Relaxed structures from a DFT study of an adatom of Sn on free-standing monolayer h-BN

They can include metastable forms and reference structures, such as a clean host or a free molecule. Learned potentials proposed many of the starting structures, and made any amorphous part.

A slab (B81N81Sn, charge -1, net moment 3 μB), relaxed in rev-vdW-DF2:
163
Lattice="22.5838 0 0 -11.2919 19.5581 0 0 0 16" pbc="T T F"
B 2.503 -0.002 6.247
B 20.081 -0.002 6.25
N 2.509 1.448 6.249
N 0 1.451 6.206
N 11.292 16.661 6.246
B -10.039 17.391 6.246
B 10.039 17.391 6.248
N -10.035 18.832 6.199
N 10.035 18.832 6.203
B 0 0 6.257
B 5.013 -0.002 6.304
B 7.525 -0.001 6.335
B 10.036 -0.001 6.346
B 12.548 -0.001 6.346
B 15.059 -0.001 6.336
B 17.571 -0.002 6.306
N 5.018 1.448 6.304
N 7.527 1.448 6.332
N 10.037 1.448 6.342
N 12.547 1.448 6.342
N 15.057 1.448 6.333
N 17.566 1.448 6.305
N 20.075 1.448 6.252
B -1.25 2.168 6.251
B 1.251 2.168 6.251
B 3.757 2.169 6.291
B 6.268 2.17 6.325
B 8.78 2.171 6.339
B 11.292 2.172 6.342
B 13.804 2.171 6.339
B 16.316 2.17 6.325
B 18.827 2.169 6.293
N -1.254 3.622 6.277
N 1.255 3.622 6.277
N 3.763 3.621 6.306
N 6.273 3.621 6.328
N 8.782 3.621 6.338
N 11.292 3.621 6.34
N 13.802 3.621 6.337
N 16.312 3.621 6.328
N 18.821 3.621 6.306
B -2.505 4.342 6.308
B 0 4.341 6.297
B 2.506 4.342 6.308
B 5.014 4.343 6.326
B 7.525 4.344 6.337
B 10.036 4.345 6.34
B 12.548 4.345 6.339
B 15.059 4.344 6.336
B 17.57 4.343 6.325
N -2.509 5.795 6.326
N 0 5.795 6.321
N 2.509 5.795 6.327
N 5.018 5.795 6.335
N 7.527 5.795 6.339
N 10.037 5.795 6.339
N 12.547 5.795 6.338
N 15.057 5.795 6.337
N 17.566 5.795 6.334
B -3.761 6.517 6.337
B -1.253 6.516 6.333
B 1.254 6.516 6.334
B 3.761 6.517 6.339
B 6.271 6.518 6.341
B 8.781 6.519 6.341
B 11.292 6.519 6.34
B 13.803 6.519 6.34
B 16.313 6.518 6.34
N -3.763 7.968 6.345
N -1.254 7.968 6.345
N 1.255 7.968 6.346
N 3.764 7.968 6.347
N 6.273 7.968 6.345
N 8.782 7.968 6.341
N 11.292 7.968 6.339
N 13.802 7.968 6.34
N 16.311 7.968 6.343
B -5.017 8.692 6.347
B -2.508 8.691 6.35
B 5.017 8.692 6.349
B 7.527 8.693 6.345
B 10.037 8.694 6.34
B 12.547 8.694 6.34
B 15.057 8.693 6.343
N -5.018 10.141 6.349
N 7.528 10.142 6.344
N 10.037 10.142 6.338
N 12.547 10.142 6.337
N 15.056 10.142 6.342
B -6.273 10.867 6.346
B 6.273 10.867 6.349
B 8.783 10.868 6.34
B 11.292 10.869 6.336
B 13.801 10.868 6.339
N -6.273 12.315 6.343
N 6.273 12.315 6.345
N 8.782 12.315 6.333
N 11.292 12.315 6.327
N 13.802 12.315 6.332
B -7.528 13.042 6.335
B -5.019 13.04 6.347
B 5.019 13.04 6.35
B 7.529 13.042 6.337
B 10.038 13.044 6.324
B 12.546 13.044 6.323
N -7.527 14.488 6.322
N -5.018 14.487 6.342
N 5.018 14.487 6.344
N 7.528 14.488 6.324
N 10.037 14.488 6.303
N 12.547 14.488 6.302
B -8.784 15.217 6.303
B -6.275 15.214 6.329
B -3.765 15.212 6.347
B 3.765 15.212 6.349
B 6.275 15.214 6.331
B 8.784 15.217 6.305
B 11.292 15.22 6.289
N -8.782 16.66 6.271
N -6.273 16.66 6.316
N -3.764 16.66 6.342
N 3.764 16.66 6.343
N 6.273 16.66 6.319
N 8.782 16.66 6.274
B -7.532 17.387 6.292
B -5.022 17.385 6.329
B -2.511 17.384 6.347
B 2.511 17.384 6.348
B 5.022 17.385 6.331
B 7.532 17.387 6.294
N -7.527 18.833 6.272
N -5.019 18.833 6.323
N -2.509 18.833 6.343
N 0 18.833 6.348
N 2.51 18.833 6.343
N 5.019 18.833 6.324
N 7.528 18.833 6.275
B 0 8.691 6.351
B 2.508 8.691 6.351
N -2.509 10.141 6.354
N 0 10.142 6.356
N 2.509 10.141 6.355
N 5.018 10.141 6.351
B -3.763 10.866 6.353
B -1.254 10.865 6.357
B 1.255 10.865 6.358
B 3.764 10.866 6.355
N -3.763 12.314 6.353
N -1.254 12.314 6.358
N 1.255 12.314 6.358
N 3.764 12.314 6.354
B -2.509 13.039 6.356
B 0 13.039 6.359
B 2.51 13.039 6.357
N -2.509 14.487 6.353
N 0 14.487 6.357
N 2.509 14.487 6.354
B -1.255 15.212 6.355
B 1.255 15.212 6.356
N -1.254 16.66 6.352
N 1.255 16.66 6.352
B 0 17.384 6.352
Sn -11.248 19.504 9.801

A slab (B81N81Sn, charge -2, net moment 2 μB), relaxed in rev-vdW-DF2:
163
Lattice="22.5838 0 0 -11.2919 19.5581 0 0 0 16" pbc="T T F"
N 0 1.45 6.124
N -10.036 18.833 6.12
N 10.036 18.833 6.123
B 0 0 6.159
B 2.504 -0.001 6.157
B 5.014 -0.001 6.19
B 7.526 -0.001 6.204
B 10.037 -0.001 6.207
B 12.547 -0.001 6.207
B 15.058 -0.001 6.204
B 17.569 -0.001 6.191
B 20.08 -0.001 6.159
N 2.509 1.448 6.155
N 5.018 1.448 6.189
N 7.528 1.448 6.203
N 10.037 1.448 6.207
N 12.547 1.448 6.207
N 15.056 1.448 6.203
N 17.566 1.448 6.19
N 20.075 1.448 6.157
B -1.251 2.169 6.159
B 1.252 2.169 6.159
B 3.759 2.17 6.183
B 6.27 2.171 6.2
B 8.781 2.172 6.206
B 11.292 2.172 6.207
B 13.803 2.172 6.206
B 16.314 2.171 6.2
B 18.825 2.17 6.184
N -1.254 3.622 6.173
N 1.254 3.622 6.172
N 3.763 3.622 6.189
N 6.273 3.621 6.201
N 8.782 3.621 6.205
N 11.292 3.621 6.206
N 13.802 3.621 6.205
N 16.311 3.621 6.201
N 18.821 3.622 6.19
B -2.506 4.343 6.191
B 0 4.342 6.185
B 2.506 4.343 6.191
B 5.015 4.344 6.2
B 7.526 4.345 6.204
B 10.037 4.346 6.206
B 12.547 4.346 6.206
B 15.058 4.345 6.205
B 17.568 4.344 6.2
N -2.509 5.795 6.198
N 0 5.795 6.195
N 2.509 5.795 6.198
N 5.018 5.795 6.203
N 7.527 5.795 6.205
N 10.037 5.795 6.205
N 12.547 5.795 6.205
N 15.056 5.795 6.205
N 17.566 5.795 6.203
B -3.762 6.518 6.204
B -1.254 6.517 6.201
B 1.254 6.517 6.201
B 3.762 6.518 6.204
B 6.272 6.518 6.205
B 8.782 6.519 6.205
B 11.292 6.519 6.205
B 13.802 6.519 6.205
B 16.312 6.518 6.205
N -3.763 7.968 6.206
N -1.254 7.968 6.205
N 1.255 7.968 6.205
N 3.764 7.968 6.206
N 6.273 7.968 6.206
N 8.782 7.968 6.206
N 11.292 7.968 6.205
N 13.801 7.968 6.205
N 16.311 7.968 6.206
B -5.018 8.692 6.207
B -2.509 8.692 6.206
B 0 8.692 6.206
B 2.509 8.692 6.207
B 5.018 8.692 6.207
B 7.527 8.693 6.206
B 10.037 8.693 6.205
B 12.547 8.693 6.205
B 15.056 8.693 6.206
N -5.018 10.141 6.207
N -2.509 10.141 6.207
N 0 10.142 6.207
N 2.509 10.141 6.207
N 5.018 10.141 6.207
N 7.528 10.142 6.206
N 10.037 10.142 6.204
N 12.547 10.142 6.204
N 15.056 10.142 6.206
B -6.273 10.866 6.206
B -3.764 10.866 6.207
B -1.254 10.865 6.207
B 1.255 10.865 6.207
B 3.764 10.866 6.207
B 6.273 10.866 6.207
B 8.783 10.867 6.205
B 11.292 10.868 6.204
B 13.801 10.867 6.205
N -6.273 12.315 6.205
N -3.764 12.314 6.207
N -1.254 12.314 6.207
N 1.255 12.314 6.207
N 3.764 12.314 6.207
N 6.273 12.315 6.206
N 8.782 12.315 6.202
N 11.292 12.315 6.2
N 13.801 12.315 6.202
B -7.528 13.041 6.203
B -5.019 13.04 6.206
B -2.509 13.039 6.207
B 0 13.039 6.207
B 2.509 13.039 6.207
B 5.019 13.04 6.207
B 7.528 13.041 6.203
B 10.038 13.043 6.199
B 12.546 13.043 6.199
N -7.528 14.488 6.197
N -5.018 14.487 6.204
N -2.509 14.487 6.207
N 0 14.487 6.208
N 2.509 14.487 6.207
N 5.018 14.487 6.205
N 7.528 14.488 6.198
N 10.037 14.488 6.188
N 12.547 14.488 6.188
B -8.784 15.216 6.189
B -6.275 15.214 6.2
B -3.765 15.212 6.206
B -1.255 15.212 6.208
B 1.255 15.212 6.208
B 3.765 15.212 6.206
B 6.275 15.213 6.201
B 8.784 15.216 6.19
B 11.292 15.218 6.182
N -8.782 16.661 6.17
N -6.273 16.66 6.194
N -3.764 16.66 6.205
N -1.254 16.66 6.207
N 1.255 16.66 6.208
N 3.764 16.66 6.205
N 6.273 16.66 6.195
N 8.782 16.661 6.172
N 11.292 16.661 6.154
B -10.039 17.39 6.156
B -7.531 17.387 6.183
B -5.021 17.385 6.201
B -2.51 17.385 6.207
B 0 17.385 6.208
B 2.51 17.385 6.207
B 5.021 17.385 6.201
B 7.531 17.387 6.185
B 10.039 17.39 6.158
N -7.528 18.833 6.17
N -5.019 18.833 6.198
N -2.509 18.833 6.206
N 0 18.833 6.208
N 2.509 18.833 6.206
N 5.019 18.833 6.199
N 7.528 18.833 6.173
Sn -11.242 19.51 9.88
